Relaxed structures from a DFT study of Al on Si's site in SiO2 (P3221)

They can include metastable forms, forms that only their symmetry keeps from distorting, and reference structures, such as a clean host or a free molecule. Many lattices were held, and may come from another functional. Learned potentials proposed many of the starting structures, and made any amorphous part.

A supercell with the defect (1 Al, 48 O and 23 Si atoms, charge -1), relaxed in r2SCAN:
72
Lattice="0 -8.5203 -5.416 0 8.5203 -5.416 9.8384 0 -5.416" pbc="T T T"
O 8.225 0.602 -13.793
O 6.302 -1.125 -13.29
O 8.81 3.061 -13.194
Si 7.257 0.008 -12.652
Si 9.698 -4.286 -12.62
Si 9.722 4.24 -12.604
O 8.754 -3.132 -12.011
O 6.33 1.145 -11.985
O 8.767 5.383 -11.99
O 8.162 -0.64 -11.474
O 5.718 3.648 -11.489
O 3.184 -0.584 -11.423
Si 3.729 -1.996 -10.86
Si 8.672 6.53 -10.855
Si 8.665 -2.03 -10.834
Si 6.254 2.275 -10.835
O 7.862 -5.984 -10.203
O 5.195 -1.779 -10.226
O 2.827 2.496 -10.247
O 7.711 2.525 -10.191
O 7.651 -2.552 -9.696
O 2.748 -2.524 -9.683
O 5.258 1.779 -9.664
O 7.664 6.034 -9.692
O 0.433 1.764 -9.553
Si 6.191 -2.297 -9.059
Si 8.752 -6.518 -9.016
Si 1.297 -2.264 -9.029
Si 3.795 2.026 -9.034
Si 8.701 1.972 -9.034
Si 6.208 6.288 -9.047
O 5.641 -3.663 -8.406
O 0.792 -3.643 -8.362
O 3.259 0.639 -8.404
O 8.18 0.568 -8.447
O 5.648 4.912 -8.44
O 6.296 -1.184 -7.903
O 1.38 -1.122 -7.887
O 8.79 3.08 -7.86
O 3.81 3.159 -7.89
O 3.762 -5.416 -7.803
Si 7.197 0.008 -7.267
Si 4.737 -4.278 -7.217
Si 2.317 0.027 -7.246
Si 4.744 4.313 -7.224
O 6.273 1.144 -6.689
O 3.75 5.485 -6.678
O 1.311 -7.376 -6.556
O 3.823 -3.12 -6.556
O 1.391 1.172 -6.592
O 3.229 -0.608 -6.077
O 8.161 -0.63 -6.114
O 0.793 -4.875 -6.023
O 0.841 3.674 -6.012
O 5.645 3.8 -6.035
Si 1.329 -6.259 -5.384
Si 3.757 -1.977 -5.417
Si 1.348 2.267 -5.4
Al 6.262 2.311 -5.407
O 0.279 -1.79 -4.755
O 5.215 -1.709 -4.793
O 2.797 2.48 -4.75
O 0.287 6.757 -4.771
O 0.324 1.745 -4.264
O 2.754 -2.461 -4.245
O 5.261 1.741 -4.108
Si 1.294 -2.265 -3.591
Si 3.801 1.977 -3.569
O 0.802 -3.663 -2.955
O 3.186 0.609 -2.944
O 1.332 -1.154 -2.417
Si 2.259 0.007 -1.779

A supercell with the defect (1 Al, 48 O and 23 Si atoms, charge -1), relaxed in HSE06:
72
Lattice="0 -8.5203 -5.416 0 8.5203 -5.416 9.8384 0 -5.416" pbc="T T T"
O 8.226 0.615 -13.785
O 6.311 -1.117 -13.298
O 8.821 3.069 -13.2
Si 7.264 0.008 -12.652
Si 9.704 -4.286 -12.62
Si 9.732 4.24 -12.603
O 8.763 -3.14 -12.001
O 6.339 1.135 -11.973
O 8.778 5.372 -11.977
O 8.17 -0.651 -11.486
O 5.723 3.636 -11.498
O 3.189 -0.595 -11.43
Si 3.724 -2.003 -10.859
Si 8.668 6.524 -10.855
Si 8.662 -2.035 -10.835
Si 6.251 2.269 -10.834
O 7.85 -5.979 -10.19
O 5.18 -1.782 -10.213
O 2.815 2.495 -10.239
O 7.698 2.527 -10.179
O 7.637 -2.552 -9.71
O 2.732 -2.526 -9.695
O 5.246 1.779 -9.674
O 7.649 6.036 -9.705
O 0.42 1.765 -9.564
Si 6.188 -2.291 -9.059
Si 8.748 -6.511 -9.015
Si 1.292 -2.259 -9.029
Si 3.791 2.031 -9.036
Si 8.698 1.978 -9.035
Si 6.203 6.295 -9.046
O 5.647 -3.651 -8.394
O 0.795 -3.631 -8.353
O 8.187 0.579 -8.44
O 3.262 0.651 -8.396
O 5.652 4.924 -8.43
O 6.307 -1.174 -7.915
O 1.389 -1.114 -7.897
O 8.799 3.089 -7.87
O 3.816 3.169 -7.902
O 3.771 -5.407 -7.811
Si 7.207 0.008 -7.268
Si 4.745 -4.278 -7.216
Si 2.323 0.026 -7.247
Si 4.748 4.313 -7.225
O 6.285 1.136 -6.681
O 3.756 5.477 -6.671
O 1.4 1.161 -6.582
O 1.317 -7.388 -6.546
O 3.834 -3.13 -6.545
O 3.235 -0.621 -6.09
O 8.169 -0.642 -6.127
O 0.796 -4.888 -6.033
O 0.852 3.663 -6.024
O 5.644 3.788 -6.044
Si 1.325 -6.266 -5.384
Si 3.754 -1.983 -5.418
Si 1.346 2.261 -5.401
Al 6.259 2.306 -5.406
O 5.2 -1.706 -4.78
O 0.271 6.757 -4.756
O 0.264 -1.789 -4.742
O 2.785 2.477 -4.738
O 2.739 -2.461 -4.259
O 0.31 1.747 -4.278
O 5.248 1.739 -4.117
Si 1.29 -2.259 -3.591
Si 3.797 1.982 -3.567
O 0.805 -3.651 -2.947
O 3.191 0.62 -2.931
O 1.344 -1.147 -2.425
Si 2.266 0.006 -1.778

A supercell with the defect (1 Al, 48 O and 23 Si atoms, charge -1), relaxed in PBEsol:
72
Lattice="0 -8.5203 -5.416 0 8.5203 -5.416 9.8384 0 -5.416" pbc="T T T"
O 8.222 0.581 -13.816
O 6.282 -1.136 -13.272
O 8.797 3.044 -13.177
Si 7.249 0.01 -12.655
Si 9.69 -4.287 -12.617
Si 9.714 4.239 -12.603
O 8.737 -3.119 -12.027
O 6.315 1.162 -12.003
O 8.747 5.394 -12.008
O 8.162 -0.617 -11.461
O 5.717 3.672 -11.471
O 3.182 -0.564 -11.407
Si 3.731 -1.99 -10.86
Si 8.672 6.536 -10.855
Si 8.668 -2.021 -10.834
Si 6.259 2.283 -10.834
O 2.846 2.506 -10.26
O 7.883 -5.969 -10.22
O 5.212 -1.766 -10.241
O 7.731 2.536 -10.203
O 7.668 -2.558 -9.679
O 2.765 -2.533 -9.667
O 7.681 6.023 -9.673
O 5.277 1.769 -9.648
O 0.452 1.751 -9.541
Si 6.193 -2.301 -9.058
Si 8.757 -6.524 -9.019
Si 1.298 -2.271 -9.03
Si 3.799 2.019 -9.032
Si 8.705 1.963 -9.031
Si 6.209 6.282 -9.046
O 8.177 0.546 -8.463
O 5.641 4.893 -8.456
O 0.788 -3.665 -8.379
O 5.64 -3.684 -8.423
O 3.257 0.617 -8.419
O 6.276 -1.194 -7.883
O 1.36 -1.135 -7.869
O 3.795 3.145 -7.869
O 3.75 -5.431 -7.787
O 8.773 3.065 -7.839
Si 7.185 0.012 -7.266
Si 4.73 -4.278 -7.217
Si 2.305 0.027 -7.246
Si 4.737 4.313 -7.22
O 6.256 1.166 -6.707
O 3.732 5.498 -6.694
O 1.298 -7.362 -6.575
O 3.806 -3.107 -6.576
O 1.372 1.186 -6.609
O 3.223 -0.587 -6.058
O 8.153 -0.608 -6.096
O 0.794 -4.853 -6.005
O 0.837 3.695 -5.992
O 5.644 3.825 -6.015
Si 1.334 -6.253 -5.384
Si 3.76 -1.971 -5.419
Si 1.352 2.273 -5.398
Al 6.269 2.323 -5.406
O 0.298 -1.78 -4.771
O 5.234 -1.697 -4.812
O 2.818 2.488 -4.767
O 0.303 6.765 -4.788
O 2.774 -2.473 -4.229
O 0.344 1.734 -4.245
O 5.284 1.732 -4.095
Si 1.299 -2.272 -3.59
Si 3.809 1.969 -3.571
O 0.8 -3.684 -2.97
O 3.186 0.587 -2.965
O 1.316 -1.166 -2.4
Si 2.254 0.007 -1.782

A supercell with the defect (1 Al, 48 O and 23 Si atoms, charge -1), relaxed in RPBE:
72
Lattice="0 -8.5203 -5.416 0 8.5203 -5.416 9.8384 0 -5.416" pbc="T T T"
O 8.209 0.568 -13.829
O 6.269 -1.153 -13.257
O 8.774 3.04 -13.168
Si 7.236 0.009 -12.654
Si 9.683 -4.284 -12.621
Si 9.701 4.242 -12.608
O 8.73 -3.1 -12.046
O 6.29 1.166 -12.013
O 8.732 5.408 -12.022
O 5.717 3.689 -11.461
O 8.161 -0.594 -11.448
O 3.189 -0.546 -11.399
Si 3.744 -1.979 -10.858
Si 8.678 6.544 -10.851
Si 8.678 -2.008 -10.838
Si 6.256 2.288 -10.833
O 2.85 2.516 -10.263
O 7.889 -5.958 -10.23
O 5.234 -1.749 -10.247
O 7.739 2.539 -10.214
O 7.693 -2.562 -9.669
O 2.787 -2.535 -9.654
O 7.702 6.012 -9.657
O 5.283 1.763 -9.637
O 0.454 1.744 -9.534
Si 6.206 -2.307 -9.058
Si 8.751 -6.527 -9.021
Si 1.307 -2.278 -9.029
Si 3.797 2.013 -9.026
Si 8.704 1.961 -9.029
Si 6.216 6.27 -9.045
O 8.178 0.533 -8.465
O 5.643 4.869 -8.471
O 0.791 -3.686 -8.397
O 5.649 -3.703 -8.439
O 3.254 0.599 -8.425
O 6.272 -1.211 -7.863
O 3.779 3.135 -7.851
O 3.74 -5.436 -7.782
O 1.349 -1.151 -7.85
O 8.748 3.065 -7.828
Si 7.18 0.011 -7.259
Si 4.728 -4.277 -7.222
Si 2.298 0.023 -7.239
Si 4.733 4.312 -7.219
O 6.236 1.167 -6.718
O 3.729 5.508 -6.699
O 1.284 -7.357 -6.582
O 3.798 -3.094 -6.596
O 1.353 1.188 -6.613
O 8.153 -0.586 -6.072
O 0.792 -4.838 -5.999
O 3.225 -0.57 -6.04
O 0.832 3.71 -5.99
O 5.649 3.84 -6.009
Si 1.332 -6.248 -5.383
Si 3.768 -1.967 -5.419
Si 1.352 2.281 -5.399
Al 6.268 2.324 -5.409
O 0.32 -1.764 -4.789
O 5.253 -1.696 -4.822
O 2.83 2.501 -4.782
O 0.323 6.774 -4.798
O 2.79 -2.488 -4.22
O 0.355 1.735 -4.229
O 5.29 1.716 -4.091
Si 1.304 -2.278 -3.595
Si 3.809 1.964 -3.575
O 0.791 -3.698 -2.989
O 3.18 0.573 -2.979
O 1.306 -1.177 -2.39
Si 2.248 0.007 -1.782
